Relaxed structures from a DFT study of the reaction H(g) + CH3* → CH2* + H2(g) (abstraction by a radical) at a surface C atom on otherwise H-covered diamond(001)-2×1

They can include metastable forms and reference structures, such as a clean host or a free molecule. Learned potentials proposed many of the starting structures, and made any amorphous part.

A slab (C113H34), relaxed in r2SCAN+rVV10 with the first 48 atoms held:
147
Lattice="10.0618 0 0 0 10.0618 0 0 0 22.5" pbc="T T F"
H 0 2.59 6
H 2.515 2.59 6
H 5.031 2.59 6
H 7.546 2.59 6
H 0 4.957 6
H 2.515 4.957 6
H 5.031 4.957 6
H 7.546 4.957 6
H 0 7.62 6
H 2.515 7.62 6
H 5.031 7.62 6
H 7.546 7.62 6
H 0 9.988 6
H 2.515 9.988 6
H 5.031 9.988 6
H 7.546 9.988 6
C 0 2.973 7.01
C 2.515 2.973 7.01
C 5.031 2.973 7.01
C 7.546 2.973 7.01
C 0 4.573 7.01
C 2.515 4.573 7.01
C 5.031 4.573 7.01
C 7.546 4.573 7.01
C 0 8.004 7.01
C 2.515 8.004 7.01
C 5.031 8.004 7.01
C 7.546 8.004 7.01
C 0 9.604 7.01
C 2.515 9.604 7.01
C 5.031 9.604 7.01
C 7.546 9.604 7.01
C 1.258 0 7.785
C 3.773 0 7.785
C 6.289 0 7.785
C 8.804 0 7.785
C 1.258 2.515 7.785
C 3.773 2.515 7.785
C 6.289 2.515 7.785
C 8.804 2.515 7.785
C 1.258 5.031 7.785
C 3.773 5.031 7.785
C 6.289 5.031 7.785
C 8.804 5.031 7.785
C 1.258 7.546 7.785
C 3.773 7.546 7.785
C 6.289 7.546 7.785
C 8.804 7.546 7.785
C 1.266 1.258 8.623
C 3.766 1.259 8.624
C 6.296 1.258 8.622
C 8.797 1.257 8.621
C 1.266 6.288 8.623
C 3.766 6.288 8.624
C 6.296 6.288 8.622
C 8.797 6.289 8.621
C 1.268 3.773 8.784
C 3.763 3.773 8.785
C 6.297 3.773 8.783
C 8.794 3.773 8.781
C 1.267 8.804 8.782
C 3.764 8.804 8.781
C 6.299 8.804 8.78
C 8.795 8.804 8.782
C 0 1.257 9.497
C 5.03 1.259 9.499
C 0 6.289 9.497
C 5.03 6.287 9.499
C 2.517 1.259 9.602
C 7.547 1.257 9.594
C -0.001 3.773 9.586
C 5.028 3.773 9.591
C 2.517 6.287 9.602
C 7.547 6.29 9.594
C 0 8.804 9.586
C 5.033 8.804 9.582
C 2.516 3.773 9.693
C 7.546 3.773 9.683
C 2.515 8.804 9.686
C 7.547 8.804 9.685
C 0 0.015 10.392
C 5.033 0.014 10.388
C 5.029 2.502 10.4
C 10.06 2.499 10.391
C 5.029 5.044 10.399
C 10.06 5.047 10.391
C 0 7.532 10.392
C 5.033 7.533 10.388
C 2.516 0.013 10.572
C 7.547 0.012 10.569
C 2.516 2.506 10.584
C 7.546 2.499 10.565
C 2.516 5.04 10.584
C 7.547 5.047 10.565
C 2.516 7.534 10.572
C 7.547 7.534 10.569
C 1.169 0.015 11.384
C 3.866 0.012 11.375
C 6.202 0.013 11.379
C 8.892 0.014 11.381
C 1.163 2.502 11.386
C 3.866 2.503 11.406
C 6.206 2.499 11.376
C 8.888 2.499 11.375
C 1.163 5.044 11.386
C 3.867 5.044 11.405
C 6.206 5.047 11.376
C 8.888 5.047 11.375
C 1.169 7.532 11.384
C 3.866 7.535 11.375
C 6.202 7.533 11.379
C 8.892 7.532 11.381
C 4.222 1.245 12.205
C 0.808 1.258 12.208
C 5.847 1.255 12.205
C 9.246 1.258 12.204
C 0.787 3.773 12.176
C 4.248 3.774 12.236
C 5.872 3.773 12.166
C 9.234 3.773 12.167
C 0.808 6.288 12.208
C 4.223 6.301 12.205
C 5.847 6.292 12.204
C 9.246 6.288 12.204
C 0.812 8.804 12.18
C 4.22 8.804 12.173
C 5.846 8.804 12.176
C 9.248 8.804 12.178
H 3.786 1.208 13.204
H 1.241 1.259 13.214
H 6.283 1.255 13.209
H 8.808 1.259 13.208
H 1.168 3.772 13.195
H 6.314 3.773 13.168
H 8.808 3.773 13.176
H 1.24 6.288 13.214
H 3.785 6.338 13.204
H 6.283 6.292 13.209
H 8.808 6.287 13.208
H 1.235 8.804 13.189
H 3.793 8.804 13.181
H 6.269 8.804 13.185
H 8.822 8.804 13.187
C 3.845 3.779 13.706
H 2.772 3.802 13.875
H 4.242 2.898 14.211
H 4.279 4.642 14.213

A slab (C113H33, net moment 1 μB), relaxed in r2SCAN+rVV10 with the first 48 atoms held:
146
Lattice="10.0618 0 0 0 10.0618 0 0 0 22.5" pbc="T T F"
H 0 2.59 6
H 2.515 2.59 6
H 5.031 2.59 6
H 7.546 2.59 6
H 0 4.957 6
H 2.515 4.957 6
H 5.031 4.957 6
H 7.546 4.957 6
H 0 7.62 6
H 2.515 7.62 6
H 5.031 7.62 6
H 7.546 7.62 6
H 0 9.988 6
H 2.515 9.988 6
H 5.031 9.988 6
H 7.546 9.988 6
C 0 2.973 7.01
C 2.515 2.973 7.01
C 5.031 2.973 7.01
C 7.546 2.973 7.01
C 0 4.573 7.01
C 2.515 4.573 7.01
C 5.031 4.573 7.01
C 7.546 4.573 7.01
C 0 8.004 7.01
C 2.515 8.004 7.01
C 5.031 8.004 7.01
C 7.546 8.004 7.01
C 0 9.604 7.01
C 2.515 9.604 7.01
C 5.031 9.604 7.01
C 7.546 9.604 7.01
C 1.258 0 7.785
C 3.773 0 7.785
C 6.289 0 7.785
C 8.804 0 7.785
C 1.258 2.515 7.785
C 3.773 2.515 7.785
C 6.289 2.515 7.785
C 8.804 2.515 7.785
C 1.258 5.031 7.785
C 3.773 5.031 7.785
C 6.289 5.031 7.785
C 8.804 5.031 7.785
C 1.258 7.546 7.785
C 3.773 7.546 7.785
C 6.289 7.546 7.785
C 8.804 7.546 7.785
C 1.265 1.258 8.623
C 3.766 1.258 8.623
C 6.296 1.258 8.623
C 8.797 1.257 8.622
C 1.265 6.288 8.623
C 3.765 6.288 8.623
C 6.296 6.288 8.623
C 8.797 6.289 8.622
C 1.267 3.773 8.784
C 3.763 3.773 8.784
C 6.297 3.773 8.784
C 8.794 3.773 8.782
C 1.267 8.804 8.782
C 3.764 8.804 8.781
C 6.299 8.804 8.78
C 8.795 8.804 8.782
C 0 1.258 9.497
C 5.03 1.259 9.499
C 0 6.289 9.497
C 5.03 6.287 9.499
C 2.516 1.258 9.599
C 7.547 1.257 9.596
C 0 3.773 9.586
C 5.029 3.773 9.59
C 2.516 6.288 9.599
C 7.546 6.289 9.596
C 0.001 8.804 9.586
C 5.033 8.804 9.582
C 2.516 3.773 9.69
C 7.546 3.773 9.686
C 2.515 8.804 9.685
C 7.547 8.804 9.685
C 0.001 0.015 10.392
C 5.033 0.014 10.388
C -0.001 2.5 10.392
C 5.029 2.503 10.399
C 5.028 5.043 10.399
C 10.061 5.046 10.392
C 0.001 7.531 10.392
C 5.033 7.533 10.388
C 2.516 0.012 10.57
C 7.547 0.012 10.571
C 2.515 2.504 10.578
C 7.547 2.501 10.569
C 2.514 5.043 10.578
C 7.547 5.045 10.569
C 2.516 7.534 10.57
C 7.547 7.534 10.571
C 1.169 0.015 11.383
C 3.865 0.012 11.374
C 6.201 0.013 11.38
C 8.893 0.014 11.382
C 1.165 2.502 11.384
C 3.863 2.497 11.393
C 6.201 2.5 11.383
C 8.891 2.5 11.38
C 1.165 5.044 11.385
C 3.861 5.049 11.395
C 6.201 5.046 11.383
C 8.891 5.046 11.38
C 1.169 7.532 11.383
C 3.865 7.536 11.375
C 6.202 7.533 11.38
C 8.893 7.532 11.382
C 4.221 1.246 12.202
C 0.811 1.258 12.207
C 5.844 1.255 12.206
C 9.249 1.258 12.206
C 0.801 3.772 12.18
C 4.207 3.779 12.229
C 5.869 3.772 12.177
C 9.243 3.773 12.175
C 0.81 6.288 12.207
C 4.222 6.302 12.202
C 5.844 6.292 12.205
C 9.248 6.289 12.206
C 0.813 8.804 12.179
C 4.219 8.805 12.173
C 5.845 8.804 12.176
C 9.249 8.804 12.179
H 3.78 1.215 13.2
H 1.246 1.261 13.212
H 6.278 1.253 13.211
H 8.813 1.258 13.21
H 1.22 3.767 13.188
H 6.296 3.773 13.185
H 8.817 3.773 13.184
H 1.243 6.289 13.213
H 3.794 6.337 13.205
H 6.276 6.293 13.211
H 8.812 6.289 13.21
H 1.237 8.805 13.189
H 3.792 8.805 13.181
H 6.267 8.804 13.186
H 8.824 8.804 13.188
C 3.701 3.778 13.612
H 3.207 4.635 14.045
H 3.91 2.95 14.276
